Relaxed point defects in Sm2PtO4 (Cmce)

Each is one defect in a periodic cell, named by the atoms that it adds and removes. Nearby atoms may have rearranged, and its site needn't be the most stable one. Unless it was free, the lattice is the bulk crystal's, which may come from another functional.

One O vacancy (O47Pt12Sm24), relaxed in r2SCAN:
83
Lattice="0 0 -11.2222 -6.2586 -8.4217 5.6111 0 16.8435 0" pbc="T T T"
Pt 0 0 -11.2
Pt 0 5.585 -11.206
O 0 7.374 -10.191
O 0 13.021 -10.21
O 0 1.719 -10.117
O 0 4.505 -9.455
O 0 10.2 -9.437
O 0 15.88 -9.388
Sm -2.006 -0.001 -8.418
Sm -1.962 5.598 -8.428
Pt 0 8.409 -8.415
Sm -1.977 11.226 -8.404
Pt 0 14.07 -8.424
Pt 0 2.622 -8.27
O 0 6.617 -7.395
O 0 12.271 -7.407
O -3.132 -4.162 -7
O -3.139 -1.353 -7.012
O -3.148 1.447 -7.015
O -3.129 4.26 -7.018
O -3.125 7.06 -7.022
O -3.148 9.871 -7.009
O 0 15.143 -6.701
O 0 3.783 -6.579
O 0 9.444 -6.638
Pt 0 0.145 -5.797
Sm -4.292 -5.614 -5.589
Sm -4.295 -0.002 -5.604
Sm -1.987 2.804 -5.606
Sm -4.286 5.611 -5.621
Pt 0 5.6 -5.6
Sm -1.975 8.421 -5.622
Pt 0 11.234 -5.625
Sm -1.962 14.054 -5.612
O 0 1.832 -4.628
O 0 7.394 -4.6
O 0 13.026 -4.615
O -3.136 -1.46 -4.212
O -3.132 1.346 -4.2
O -3.142 4.169 -4.199
O -3.135 6.978 -4.203
O -3.115 9.777 -4.207
O -3.115 12.585 -4.21
O 0 15.805 -3.909
O 0 4.597 -3.805
O 0 10.207 -3.836
Sm -4.297 -2.823 -2.817
Sm -1.96 -0.015 -2.814
Sm -4.282 2.804 -2.793
Pt 0 2.799 -2.808
Sm -1.976 5.61 -2.798
Sm -4.253 8.421 -2.807
Pt 0 8.415 -2.81
Sm -1.963 11.232 -2.805
Pt 0 14.054 -2.827
O 0 1.008 -1.783
O 0 6.637 -1.775
O 0 12.262 -1.781
O -3.13 -4.162 -1.407
O -3.134 -1.361 -1.411
O -3.111 1.45 -1.398
O -3.127 4.26 -1.389
O -3.119 7.068 -1.401
O -3.11 9.869 -1.404
O 0 3.795 -1.012
O 0 9.439 -1.023
O 0 15.065 -1.038
Sm -4.271 -5.618 0.005
Sm -4.284 0 -0.011
Sm -1.967 2.808 0.022
Sm -4.297 5.632 -0.001
Sm -1.964 8.42 0.007
Pt 0 11.232 -0.001
Sm -1.973 14.033 -0.01
O -3.124 -1.444 1.408
O -3.143 1.356 1.404
O -3.143 4.163 1.401
O -3.122 6.962 1.399
O -3.126 9.768 1.411
O -3.116 12.591 1.412
Sm -4.283 -2.812 2.813
Sm -4.296 2.81 2.806
Sm -4.298 8.407 2.798
